Relaxed structures from a DFT study of the C vacancy at the Si core of the basal 90° Shockley partial in SiC (P63mc)

They can include metastable forms and reference structures, such as a clean host or a free molecule. Learned potentials proposed many of the starting structures, and made any amorphous part.

The defect in the dipole's cell (C447Si448, charge -1, net moment 1 μB), relaxed in r2SCAN:
895
Lattice="19.5527 -20.1928 -1.5565 17.7566 20.1928 1.5522 0 0 12.3107" pbc="T T T"
Si 8.972 -2.386 -0.185
C 8.887 -5.505 -0.063
C 17.581 -17.96 -0.015
Si 19.37 -17.341 -0.01
C 19.458 -15.447 -0.011
Si 15.946 -14.783 -0.011
Si 21.244 -14.824 -0.013
C 15.976 -12.894 -0.011
C 21.284 -12.922 -0.015
Si 14.209 -12.269 -0.011
Si 19.513 -12.287 -0.013
Si 24.853 -12.311 -0.022
C 14.205 -10.396 -0.012
C 19.519 -10.396 -0.012
C 24.862 -10.403 -0.018
Si 12.428 -9.789 -0.013
Si 17.741 -9.763 -0.011
Si 23.078 -9.763 -0.015
Si 28.431 -9.758 -0.02
C 12.409 -7.914 -0.018
C 17.717 -7.871 -0.01
C 23.064 -7.859 -0.012
C 28.436 -7.832 -0.016
Si 8.881 -7.355 -0.034
Si 14.169 -7.281 -0.011
Si 19.486 -7.242 -0.01
Si 24.844 -7.215 -0.014
Si 30.223 -7.189 -0.019
C 14.127 -5.403 -0.008
C 19.43 -5.353 -0.008
C 24.802 -5.321 -0.011
C 30.242 -5.266 -0.021
Si 10.642 -4.887 -0.019
Si 5.405 -4.814 -0.021
Si 15.872 -4.747 -0.006
Si 21.196 -4.71 -0.01
Si 26.587 -4.662 -0.006
Si 32.062 -4.669 -0.016
C 10.651 -3.055 -0.008
C 5.487 -2.927 -0.019
C 15.772 -2.856 0.002
C 21.081 -2.816 -0.01
C 26.491 -2.792 0
C 32.14 -2.764 -0.021
Si 13.988 -2.253 0.004
Si 3.786 -2.239 0.01
Si 19.268 -2.2 -0.003
Si 24.645 -2.147 -0.003
Si 30.339 -2.067 -0.03
C 13.787 -0.365 0.029
C 19.064 -0.315 0.003
C 24.324 -0.268 -0.004
C 36.008 -0.3 -0.007
C 4.053 -0.347 0.07
Si 5.93 0.242 0.121
Si 11.993 0.23 0.072
Si 27.451 0.244 0.536
Si 9.406 0.205 1.202
C 8.069 -3.029 1.363
C 8.97 2.096 1.412
C 20.232 -17.979 1.531
C 22.121 -15.467 1.528
C 16.811 -15.426 1.527
Si 23.92 -14.852 1.52
Si 18.586 -14.806 1.527
C 13.33 -12.872 1.529
C 18.625 -12.91 1.526
C 23.954 -12.941 1.519
Si 16.859 -12.276 1.527
Si 22.178 -12.298 1.524
C 11.549 -10.407 1.528
C 16.86 -10.394 1.527
C 22.188 -10.399 1.526
C 27.538 -10.409 1.518
Si 9.772 -9.809 1.525
Si 15.084 -9.773 1.528
Si 20.406 -9.763 1.527
Si 25.758 -9.756 1.522
C 9.762 -7.943 1.512
C 15.061 -7.89 1.526
C 20.385 -7.865 1.529
C 25.755 -7.839 1.525
Si 11.527 -7.325 1.527
Si 16.822 -7.255 1.529
Si 22.161 -7.231 1.527
Si 27.541 -7.183 1.526
C 6.254 -5.458 1.516
C 11.506 -5.463 1.53
C 16.769 -5.37 1.532
C 22.108 -5.338 1.529
C 27.535 -5.269 1.528
Si 8.026 -4.878 1.457
Si 13.239 -4.786 1.53
Si 18.524 -4.726 1.532
Si 23.883 -4.687 1.528
Si 29.343 -4.605 1.522
C 2.884 -2.871 1.54
C 13.166 -2.894 1.543
C 18.411 -2.833 1.536
C 23.767 -2.793 1.531
C 29.384 -2.68 1.515
Si 6.37 -2.359 1.526
Si 11.395 -2.31 1.527
Si 16.611 -2.216 1.543
Si 21.941 -2.183 1.533
Si 33.097 -2.158 1.522
Si 27.513 -2.036 1.456
C 1.342 -0.316 1.549
C 21.711 -0.299 1.537
C 33.355 -0.27 1.498
Si 19.911 0.324 1.543
Si 35.153 0.341 1.522
Si 25.209 0.488 1.478
Si 29.807 0.511 1.513
C 3.354 2.193 1.55
C 19.738 2.217 1.546
Si 5.182 2.796 1.543
Si 10.755 2.758 1.515
Si 16.161 2.822 1.548
Si 21.488 2.857 1.547
Si 31.87 2.921 1.543
C 5.25 4.696 1.534
C 10.69 4.661 1.53
C 16.072 4.713 1.544
C 21.405 4.744 1.55
C 31.935 4.804 1.544
Si 7.058 5.308 1.507
Si 12.472 5.318 1.539
Si 17.844 5.354 1.545
Si 28.433 5.459 1.55
C 7.078 7.229 1.524
C 12.445 7.229 1.54
C 17.8 7.25 1.545
C 28.429 7.326 1.545
Si 10.655 7.858 1.536
Si 16.015 7.872 1.543
Si 21.347 7.881 1.547
C 10.656 9.775 1.538
C 16.005 9.767 1.543
C 21.329 9.761 1.544
C 26.643 9.775 1.54
Si 14.227 10.408 1.542
Si 19.558 10.394 1.544
Si 24.868 10.379 1.542
C 24.864 12.248 1.536
C 14.246 12.315 1.544
C 19.57 12.286 1.543
Si 16.035 12.934 1.544
Si 21.345 12.896 1.542
C 16.088 14.828 1.546
C 21.386 14.779 1.542
Si 17.884 15.452 1.547
C 11.156 -0.42 1.593
C 16.396 -0.33 1.561
Si 3.149 0.302 1.566
Si 14.575 0.286 1.584
C 14.387 2.179 1.551
C 24.963 2.342 1.562
C 30.11 2.366 1.56
Si 26.714 2.95 1.597
C 26.681 4.826 1.575
Si 23.16 5.391 1.556
C 23.123 7.274 1.55
Si 26.654 7.911 1.55
C 17.998 17.348 1.554
Si 16.246 17.999 1.55
C 6.744 -0.524 1.758
C 8.277 -0.527 2.471
Si 8.806 -2.358 2.905
Si 8.88 -7.342 3.046
C 8.876 -5.48 3.02
Si 10.615 -4.831 3.05
C 26.536 -2.678 3.043
Si 24.669 -2.128 3.048
Si 30.357 -2.067 3.047
C 24.411 -0.248 3.03
C 30.769 -0.21 2.983
Si 32.53 0.376 3.033
Si 7.943 2.719 2.971
C 7.956 4.642 3.025
C 17.575 -17.961 3.064
Si 19.365 -17.341 3.068
C 19.455 -15.447 3.066
Si 15.953 -14.777 3.067
Si 21.242 -14.823 3.065
C 15.98 -12.891 3.067
C 21.282 -12.922 3.063
Si 14.21 -12.272 3.069
Si 19.511 -12.287 3.066
Si 24.855 -12.312 3.056
C 14.207 -10.399 3.068
C 19.518 -10.396 3.067
C 24.865 -10.402 3.061
Si 12.431 -9.793 3.066
Si 17.74 -9.765 3.067
Si 23.082 -9.758 3.063
Si 28.43 -9.755 3.059
C 12.416 -7.924 3.06
C 17.716 -7.873 3.068
C 23.07 -7.85 3.065
C 28.436 -7.828 3.065
Si 14.171 -7.282 3.064
Si 19.485 -7.242 3.068
Si 24.853 -7.201 3.063
Si 30.223 -7.187 3.064
C 14.13 -5.404 3.065
C 19.429 -5.353 3.071
C 24.82 -5.296 3.063
C 30.241 -5.264 3.067
Si 5.406 -4.82 3.065
Si 15.872 -4.745 3.071
Si 21.195 -4.711 3.069
Si 32.065 -4.674 3.064
Si 26.606 -4.607 3.054
C 5.493 -2.941 3.072
C 10.573 -2.936 3.057
C 15.769 -2.851 3.079
C 21.077 -2.819 3.073
C 32.148 -2.777 3.066
Si 3.781 -2.249 3.079
Si 13.98 -2.246 3.087
Si 19.266 -2.2 3.076
C 3.971 -0.351 3.109
C 13.702 -0.364 3.141
C 19.054 -0.316 3.076
C 35.997 -0.298 3.072
Si 5.764 0.24 3.145
Si 0.498 0.322 3.091
Si 17.256 0.311 3.088
Si 22.572 0.352 3.059
C 6.069 2.13 3.066
C 11.666 2.121 3.086
C 17.078 2.204 3.084
C 22.373 2.241 3.086
C 32.714 2.269 3.074
Si 2.487 2.83 3.091
Si 13.458 2.784 3.09
Si 18.836 2.84 3.082
Si 24.103 2.907 3.102
Si 34.485 2.876 3.075
Si 29.287 3.022 3.102
C 13.38 4.683 3.081
C 18.747 4.729 3.084
C 24.044 4.785 3.102
C 29.307 4.872 3.091
Si 9.761 5.281 3.064
Si 15.161 5.337 3.083
Si 20.509 5.368 3.086
Si 25.797 5.429 3.107
Si 31.076 5.447 3.083
C 9.759 7.209 3.073
C 15.123 7.241 3.082
C 20.466 7.259 3.085
C 25.775 7.303 3.092
Si 7.978 7.864 3.066
Si 13.334 7.865 3.08
Si 18.686 7.876 3.083
Si 24 7.895 3.088
Si 29.312 7.92 3.084
C 13.33 9.772 3.08
C 18.672 9.765 3.082
C 23.984 9.765 3.081
Si 11.55 10.428 3.077
Si 16.898 10.401 3.081
Si 22.212 10.386 3.082
C 16.915 12.3 3.082
C 22.215 12.268 3.08
C 11.562 12.353 3.079
Si 18.696 12.918 3.083
Si 23.988 12.866 3.074
Si 13.358 12.964 3.08
C 18.749 14.809 3.085
C 13.399 14.865 3.08
Si 20.534 15.427 3.083
Si 15.209 15.476 3.083
C 15.315 17.373 3.085
Si 18.905 17.98 3.093
Si 11.823 0.221 3.188
C 27.551 2.392 3.174
Si 27.902 0.557 3.443
Si 8.339 0.213 4.293
C 8.055 -3.007 4.496
Si 29.965 0.551 4.487
C 8.797 2.081 4.502
C 20.231 -17.978 4.605
Si 22.037 -17.36 4.609
C 22.121 -15.465 4.602
C 16.808 -15.431 4.606
Si 23.92 -14.85 4.595
Si 18.585 -14.808 4.606
C 13.325 -12.884 4.608
C 18.624 -12.912 4.605
C 23.954 -12.94 4.595
Si 16.857 -12.278 4.607
Si 22.178 -12.296 4.601
C 11.55 -10.407 4.605
C 16.859 -10.394 4.607
C 22.189 -10.396 4.603
C 27.537 -10.409 4.594
Si 9.772 -9.811 4.601
Si 15.084 -9.771 4.606
Si 20.407 -9.761 4.605
Si 25.758 -9.752 4.599
C 9.763 -7.945 4.585
C 15.06 -7.887 4.605
C 20.389 -7.861 4.606
C 25.756 -7.831 4.602
Si 11.526 -7.322 4.59
Si 16.821 -7.254 4.607
Si 22.166 -7.224 4.605
Si 27.538 -7.17 4.602
C 6.254 -5.464 4.597
C 11.504 -5.457 4.583
C 16.768 -5.369 4.61
C 22.119 -5.329 4.607
C 27.525 -5.237 4.608
Si 8.018 -4.869 4.556
Si 13.245 -4.797 4.604
Si 18.524 -4.725 4.611
Si 23.897 -4.671 4.603
Si 29.326 -4.586 4.598
C 2.886 -2.866 4.62
C 13.18 -2.916 4.614
C 18.41 -2.833 4.615
C 23.797 -2.772 4.603
C 29.321 -2.616 4.594
Si 11.414 -2.364 4.627
Si 6.373 -2.3 4.608
Si 16.612 -2.216 4.619
Si 21.949 -2.175 4.607
Si 33.106 -2.163 4.596
Si 27.368 -2.04 4.632
C 1.357 -0.317 4.638
C 16.41 -0.33 4.626
C 21.698 -0.295 4.589
C 33.342 -0.272 4.592
Si 14.601 0.288 4.642
Si 19.902 0.325 4.607
Si 35.145 0.341 4.609
Si 25.131 0.38 4.622
C 3.368 2.188 4.633
C 14.403 2.182 4.624
C 19.73 2.218 4.62
C 24.97 2.28 4.645
C 30.15 2.403 4.627
Si 10.686 2.686 4.599
Si 5.202 2.781 4.627
Si 16.169 2.825 4.623
Si 21.478 2.859 4.621
Si 31.896 2.943 4.617
C 10.657 4.621 4.609
C 5.257 4.686 4.614
C 16.077 4.715 4.621
C 21.402 4.746 4.625
C 31.947 4.818 4.62
Si 7.065 5.295 4.586
Si 12.455 5.298 4.616
Si 17.847 5.355 4.623
Si 23.153 5.405 4.629
Si 28.429 5.452 4.637
C 7.081 7.221 4.601
C 12.437 7.218 4.617
C 17.802 7.251 4.622
C 23.119 7.283 4.626
C 28.428 7.322 4.627
Si 10.653 7.859 4.612
Si 16.016 7.872 4.62
Si 21.344 7.885 4.624
Si 26.652 7.91 4.629
C 10.656 9.777 4.614
C 16.006 9.768 4.62
C 21.328 9.764 4.621
C 26.642 9.773 4.618
Si 14.227 10.411 4.618
Si 19.557 10.395 4.621
Si 24.868 10.381 4.619
C 14.246 12.318 4.617
C 19.569 12.286 4.621
C 24.865 12.253 4.613
Si 16.035 12.936 4.62
Si 21.344 12.896 4.62
C 16.088 14.83 4.621
C 21.385 14.778 4.621
Si 17.884 15.453 4.624
C 17.996 17.351 4.63
Si 16.242 17.999 4.625
C 6.593 -0.404 4.687
Si 3.176 0.297 4.665
Si 26.683 2.969 4.687
C 26.668 4.835 4.659
C 11.026 -0.533 4.837
C 26.894 -0.219 4.826
C 9.483 -0.554 5.513
Si 8.972 -2.386 5.97
C 17.582 -17.962 6.14
Si 19.37 -17.342 6.145
C 19.458 -15.448 6.144
Si 15.941 -14.792 6.144
Si 21.244 -14.824 6.143
C 15.972 -12.901 6.144
C 21.284 -12.922 6.141
Si 14.206 -12.272 6.145
Si 19.512 -12.287 6.142
Si 24.853 -12.31 6.133
C 14.204 -10.398 6.144
C 19.52 -10.395 6.143
C 24.864 -10.4 6.137
Si 12.428 -9.789 6.143
Si 17.742 -9.763 6.144
Si 23.082 -9.756 6.141
Si 28.431 -9.757 6.133
C 12.41 -7.914 6.138
C 17.718 -7.871 6.145
C 23.072 -7.847 6.144
C 28.437 -7.83 6.136
Si 8.881 -7.355 6.121
Si 14.169 -7.28 6.144
Si 19.487 -7.24 6.145
Si 24.855 -7.197 6.142
Si 30.228 -7.197 6.13
C 8.887 -5.505 6.093
C 14.127 -5.403 6.147
C 19.432 -5.351 6.148
C 24.824 -5.289 6.147
C 30.252 -5.283 6.123
Si 10.641 -4.887 6.137
Si 5.405 -4.814 6.134
Si 15.872 -4.746 6.15
Si 21.198 -4.707 6.146
Si 32.071 -4.681 6.136
C 10.651 -3.055 6.147
C 5.487 -2.927 6.136
C 21.081 -2.812 6.148
C 32.156 -2.778 6.132
Si 30.365 -2.099 6.117
C 24.239 -0.264 6.124
C 36.003 -0.3 6.143
C 30.654 -0.211 6.085
Si 22.499 0.346 6.141
Si 32.493 0.375 6.122
C 11.693 2.122 6.142
Si 7.954 2.723 6.09
C 7.96 4.645 6.124
Si 9.761 5.285 6.143
C 9.76 7.212 6.15
Si 7.978 7.865 6.143
Si 26.614 -4.612 6.169
C 15.773 -2.855 6.158
C 26.56 -2.683 6.218
Si 13.989 -2.253 6.16
Si 3.785 -2.239 6.165
Si 19.267 -2.198 6.153
Si 24.644 -2.118 6.166
C 13.788 -0.364 6.185
C 4.053 -0.347 6.225
C 19.061 -0.312 6.159
Si 11.994 0.23 6.227
Si 0.493 0.323 6.163
Si 17.249 0.311 6.17
C 6.1 2.139 6.183
C 17.075 2.204 6.165
C 22.354 2.242 6.16
C 32.703 2.262 6.155
C 27.52 2.357 6.242
Si 13.47 2.796 6.154
Si 18.836 2.838 6.163
Si 24.077 2.927 6.164
Si 29.271 2.95 6.179
Si 34.482 2.87 6.157
C 13.386 4.69 6.156
C 18.748 4.727 6.163
C 24.034 4.798 6.166
C 29.297 4.826 6.173
Si 15.165 5.34 6.158
Si 20.51 5.368 6.165
Si 25.788 5.439 6.188
Si 31.066 5.429 6.161
C 15.125 7.242 6.158
C 20.467 7.259 6.164
C 25.771 7.308 6.172
Si 13.335 7.864 6.155
Si 18.687 7.876 6.162
Si 23.997 7.897 6.167
Si 29.311 7.922 6.162
C 13.332 9.77 6.155
C 18.672 9.764 6.16
C 23.983 9.766 6.159
Si 11.552 10.423 6.153
Si 16.897 10.401 6.159
Si 22.211 10.386 6.16
C 11.567 12.342 6.152
C 16.915 12.3 6.159
C 22.215 12.268 6.158
Si 18.696 12.919 6.16
Si 23.989 12.863 6.153
Si 13.361 12.959 6.156
C 18.748 14.81 6.162
C 13.405 14.858 6.156
Si 20.534 15.429 6.162
Si 15.213 15.474 6.16
C 15.32 17.371 6.162
Si 18.906 17.981 6.172
Si 5.93 0.242 6.277
Si 27.175 0.54 6.541
Si 9.406 0.205 7.357
C 8.069 -3.029 7.518
Si 8.026 -4.878 7.613
Si 25.088 0.527 7.585
C 8.97 2.096 7.568
C 20.233 -17.98 7.687
C 22.122 -15.467 7.683
C 16.81 -15.428 7.681
Si 23.921 -14.852 7.675
Si 18.586 -14.807 7.681
C 13.328 -12.878 7.684
C 18.624 -12.911 7.681
C 23.954 -12.941 7.674
Si 16.857 -12.279 7.681
Si 22.178 -12.296 7.678
C 11.549 -10.408 7.683
C 16.859 -10.395 7.681
C 22.189 -10.396 7.68
C 27.538 -10.41 7.672
Si 9.772 -9.809 7.681
Si 15.084 -9.773 7.682
Si 20.407 -9.762 7.682
Si 25.758 -9.755 7.676
C 9.763 -7.943 7.668
C 15.061 -7.89 7.681
C 20.388 -7.863 7.684
C 25.758 -7.835 7.679
Si 11.527 -7.324 7.682
Si 16.822 -7.254 7.684
Si 22.164 -7.226 7.683
Si 27.545 -7.187 7.68
C 6.253 -5.458 7.671
C 11.506 -5.463 7.685
C 16.769 -5.369 7.687
C 22.113 -5.333 7.685
C 27.551 -5.272 7.685
Si 13.239 -4.785 7.685
Si 18.524 -4.725 7.687
Si 23.888 -4.677 7.685
Si 29.378 -4.652 7.678
C 2.883 -2.871 7.695
C 13.166 -2.894 7.698
C 18.41 -2.832 7.692
C 23.771 -2.785 7.689
C 29.45 -2.758 7.678
Si 6.369 -2.359 7.681
Si 11.395 -2.31 7.682
Si 16.611 -2.215 7.699
Si 21.94 -2.177 7.691
Si 33.108 -2.167 7.677
Si 27.655 -2.093 7.741
C 11.156 -0.42 7.748
C 1.34 -0.316 7.703
C 16.398 -0.329 7.718
C 21.699 -0.295 7.698
C 33.361 -0.276 7.654
Si 3.148 0.302 7.721
Si 14.576 0.286 7.741
Si 19.904 0.326 7.703
Si 35.158 0.339 7.678
Si 29.928 0.396 7.681
C 3.354 2.193 7.705
C 14.388 2.179 7.707
C 19.734 2.219 7.703
C 30.089 2.292 7.715
C 24.917 2.383 7.718
Si 5.182 2.796 7.698
Si 10.755 2.759 7.67
Si 16.162 2.822 7.704
Si 21.482 2.859 7.705
Si 31.86 2.897 7.699
C 5.25 4.696 7.689
C 10.69 4.661 7.685
C 16.073 4.713 7.7
C 21.403 4.745 7.707
C 26.67 4.845 7.737
C 31.925 4.785 7.699
Si 7.057 5.308 7.662
Si 12.473 5.318 7.694
Si 17.845 5.354 7.701
Si 23.156 5.396 7.715
Si 28.429 5.458 7.708
C 7.078 7.229 7.679
C 12.445 7.229 7.695
C 17.801 7.25 7.7
C 23.122 7.278 7.707
C 28.428 7.324 7.7
Si 10.655 7.858 7.69
Si 16.015 7.871 7.698
Si 21.346 7.882 7.703
Si 26.652 7.911 7.708
C 10.657 9.776 7.692
C 16.006 9.767 7.698
C 21.328 9.762 7.699
C 26.643 9.775 7.697
Si 14.227 10.408 7.695
Si 19.558 10.395 7.699
Si 24.867 10.379 7.697
C 24.864 12.248 7.691
C 14.246 12.315 7.696
C 19.569 12.286 7.699
Si 16.035 12.934 7.698
Si 21.344 12.897 7.697
C 16.088 14.828 7.699
C 21.385 14.779 7.697
Si 17.884 15.452 7.701
C 17.997 17.348 7.707
Si 16.245 17.998 7.702
Si 26.671 2.985 7.772
C 6.744 -0.524 7.913
C 28.166 -0.244 7.895
C 8.276 -0.527 8.626
Si 8.806 -2.358 9.061
Si 7.943 2.719 9.126
C 17.577 -17.96 9.22
Si 19.366 -17.34 9.223
C 19.455 -15.447 9.221
Si 15.953 -14.777 9.222
Si 21.242 -14.823 9.219
C 15.98 -12.891 9.222
C 21.283 -12.922 9.217
Si 14.21 -12.273 9.223
Si 19.511 -12.287 9.22
Si 24.855 -12.313 9.21
C 14.207 -10.399 9.222
C 19.519 -10.396 9.22
C 24.865 -10.403 9.215
Si 12.431 -9.793 9.221
Si 17.74 -9.765 9.221
Si 23.082 -9.759 9.218
Si 28.431 -9.76 9.213
C 12.416 -7.924 9.216
C 17.716 -7.872 9.222
C 23.071 -7.85 9.221
C 28.439 -7.837 9.218
Si 8.88 -7.342 9.202
Si 14.171 -7.282 9.219
Si 19.485 -7.242 9.223
Si 24.854 -7.203 9.219
Si 30.229 -7.2 9.224
C 8.876 -5.48 9.176
C 14.13 -5.404 9.22
C 19.429 -5.353 9.225
C 24.824 -5.297 9.218
C 30.255 -5.287 9.231
Si 5.405 -4.82 9.22
Si 10.615 -4.831 9.205
Si 15.871 -4.745 9.227
Si 21.195 -4.709 9.224
Si 32.078 -4.689 9.224
Si 26.615 -4.628 9.213
C 5.492 -2.941 9.228
C 10.573 -2.936 9.212
C 15.769 -2.851 9.235
C 21.075 -2.817 9.227
C 32.175 -2.796 9.229
C 26.563 -2.704 9.199
Si 3.78 -2.249 9.235
Si 13.979 -2.246 9.242
Si 19.265 -2.2 9.232
Si 24.681 -2.124 9.198
Si 30.399 -2.106 9.221
C 19.059 -0.315 9.239
C 35.998 -0.299 9.229
C 24.417 -0.242 9.183
C 30.82 -0.244 9.173
Si 0.5 0.322 9.247
Si 17.258 0.311 9.247
Si 22.575 0.353 9.22
Si 32.56 0.365 9.207
C 6.069 2.13 9.221
C 11.666 2.121 9.242
C 17.079 2.204 9.242
C 22.367 2.241 9.247
C 32.716 2.261 9.23
Si 2.487 2.83 9.246
Si 13.458 2.784 9.246
Si 18.837 2.84 9.241
Si 34.487 2.873 9.23
C 7.956 4.642 9.18
C 13.381 4.683 9.236
C 18.748 4.728 9.241
C 29.304 4.854 9.239
Si 9.761 5.281 9.219
Si 15.162 5.336 9.239
Si 20.51 5.368 9.245
Si 31.072 5.439 9.238
C 9.759 7.21 9.228
C 15.124 7.24 9.237
C 20.466 7.259 9.242
Si 7.978 7.864 9.221
Si 13.335 7.864 9.236
Si 18.687 7.876 9.239
Si 23.998 7.895 9.247
Si 29.311 7.919 9.239
C 13.331 9.771 9.235
C 18.672 9.764 9.238
C 23.983 9.765 9.238
Si 11.551 10.424 9.232
Si 16.897 10.401 9.237
Si 22.212 10.386 9.238
C 11.564 12.347 9.233
C 16.914 12.3 9.237
C 22.215 12.268 9.236
Si 18.695 12.919 9.238
Si 23.988 12.865 9.23
Si 13.36 12.958 9.234
C 18.748 14.809 9.24
C 13.404 14.856 9.234
Si 20.533 15.427 9.239
Si 15.213 15.472 9.238
C 15.321 17.369 9.24
Si 18.904 17.98 9.248
C 3.97 -0.351 9.264
C 13.702 -0.364 9.297
Si 5.764 0.239 9.3
Si 11.823 0.221 9.343
C 27.537 2.366 9.311
Si 24.089 2.919 9.273
Si 29.28 2.997 9.252
C 24.039 4.794 9.265
Si 25.793 5.431 9.276
C 25.773 7.304 9.252
Si 27.879 0.547 9.613
Si 8.339 0.213 10.448
Si 29.972 0.555 10.635
C 23.954 -12.941 10.75
C 9.764 -7.945 10.74
Si 11.526 -7.322 10.745
C 11.504 -5.457 10.738
Si 8.018 -4.869 10.712
C 8.055 -3.007 10.651
C 23.792 -2.776 10.747
C 29.322 -2.63 10.75
C 8.797 2.081 10.657
Si 7.065 5.294 10.741
C 20.232 -17.977 10.761
Si 22.037 -17.36 10.764
C 22.121 -15.465 10.757
C 16.809 -15.428 10.761
Si 23.92 -14.85 10.75
Si 18.586 -14.807 10.761
C 13.327 -12.879 10.762
C 18.625 -12.911 10.76
Si 16.859 -12.276 10.761
Si 22.178 -12.298 10.755
C 11.55 -10.408 10.76
C 16.86 -10.393 10.761
C 22.188 -10.399 10.756
C 27.538 -10.412 10.75
Si 9.772 -9.81 10.756
Si 15.084 -9.771 10.76
Si 20.407 -9.762 10.759
Si 25.758 -9.757 10.754
C 15.06 -7.887 10.76
C 20.387 -7.863 10.761
C 25.755 -7.839 10.757
Si 16.821 -7.254 10.762
Si 22.164 -7.228 10.76
Si 27.541 -7.186 10.755
C 6.254 -5.464 10.752
C 16.768 -5.37 10.765
C 22.115 -5.333 10.761
C 27.529 -5.268 10.757
Si 13.245 -4.797 10.759
Si 18.523 -4.726 10.765
Si 23.893 -4.679 10.757
Si 29.327 -4.597 10.756
C 2.887 -2.866 10.776
C 13.18 -2.916 10.769
C 18.409 -2.834 10.77
Si 11.414 -2.364 10.782
Si 6.373 -2.3 10.764
Si 16.612 -2.217 10.774
Si 21.951 -2.179 10.759
Si 33.113 -2.164 10.763
Si 27.353 -2.086 10.8
C 6.593 -0.403 10.842
C 1.357 -0.317 10.795
C 16.41 -0.33 10.783
C 21.726 -0.297 10.76
C 33.355 -0.273 10.764
Si 3.177 0.297 10.821
Si 14.6 0.288 10.798
Si 19.916 0.325 10.771
Si 35.152 0.341 10.772
Si 25.177 0.373 10.783
C 3.369 2.188 10.788
C 14.403 2.181 10.78
C 19.734 2.217 10.78
C 24.979 2.271 10.798
C 30.152 2.405 10.776
Si 10.686 2.686 10.754
Si 5.202 2.781 10.782
Si 16.169 2.825 10.779
Si 21.483 2.856 10.785
Si 31.896 2.944 10.772
C 10.657 4.621 10.765
C 5.258 4.686 10.769
C 16.077 4.715 10.777
C 21.403 4.744 10.785
C 26.676 4.812 10.816
C 31.947 4.818 10.774
Si 12.456 5.298 10.771
Si 17.847 5.355 10.779
Si 23.154 5.403 10.794
Si 28.429 5.447 10.789
C 7.081 7.221 10.757
C 12.437 7.218 10.772
C 17.801 7.251 10.778
C 23.119 7.282 10.786
C 28.428 7.318 10.779
Si 10.654 7.858 10.768
Si 16.016 7.872 10.776
Si 21.344 7.884 10.781
Si 26.653 7.91 10.786
C 10.658 9.775 10.77
C 16.006 9.768 10.775
C 21.328 9.763 10.777
C 26.643 9.773 10.774
Si 14.227 10.41 10.774
Si 19.557 10.395 10.777
Si 24.868 10.38 10.775
C 14.246 12.317 10.775
C 19.568 12.286 10.776
C 24.865 12.253 10.768
Si 16.035 12.935 10.776
Si 21.344 12.896 10.775
C 16.088 14.829 10.778
C 21.384 14.778 10.776
Si 17.884 15.453 10.78
C 17.997 17.351 10.786
Si 16.244 17.998 10.783
Si 26.702 2.928 10.865
C 11.025 -0.533 10.992
C 26.913 -0.266 10.953
C 9.482 -0.554 11.668
C 30.631 -0.182 12.249
Si 7.954 2.723 12.245
Si 0.495 0.323 12.321
Si 17.251 0.31 12.325
Si 22.55 0.343 12.311
Si 32.48 0.384 12.286
C 6.1 2.139 12.338
C 11.692 2.122 12.297
C 17.076 2.203 12.321
C 22.372 2.237 12.321
C 32.704 2.27 12.311
Si 13.47 2.796 12.309
Si 18.837 2.838 12.32
Si 24.103 2.906 12.326
Si 34.482 2.873 12.312
Si 29.272 2.964 12.331
C 7.96 4.645 12.279
C 13.385 4.689 12.311
C 18.747 4.727 12.319
C 24.043 4.784 12.326
C 29.302 4.838 12.322
Si 9.761 5.284 12.299
Si 15.164 5.34 12.313
Si 20.51 5.367 12.322
Si 25.798 5.426 12.344
Si 31.069 5.434 12.315
C 9.76 7.212 12.305
C 15.125 7.242 12.314
C 20.466 7.258 12.32
C 25.774 7.301 12.326
Si 7.978 7.864 12.299
Si 13.335 7.863 12.31
Si 18.686 7.876 12.317
Si 24 7.894 12.322
Si 29.312 7.92 12.316
C 13.332 9.769 12.311
C 18.672 9.764 12.316
C 23.984 9.765 12.315
Si 11.552 10.422 12.312
Si 16.897 10.401 12.315
Si 22.212 10.385 12.315
C 11.567 12.341 12.316
C 16.915 12.3 12.315
C 22.215 12.267 12.313
Si 18.696 12.919 12.316
Si 23.989 12.863 12.309
Si 13.361 12.958 12.317
C 18.748 14.81 12.318
C 13.406 14.857 12.321
Si 20.534 15.429 12.318
Si 15.214 15.473 12.319
C 15.325 17.37 12.322
Si 18.907 17.981 12.328
C 27.559 2.288 12.401
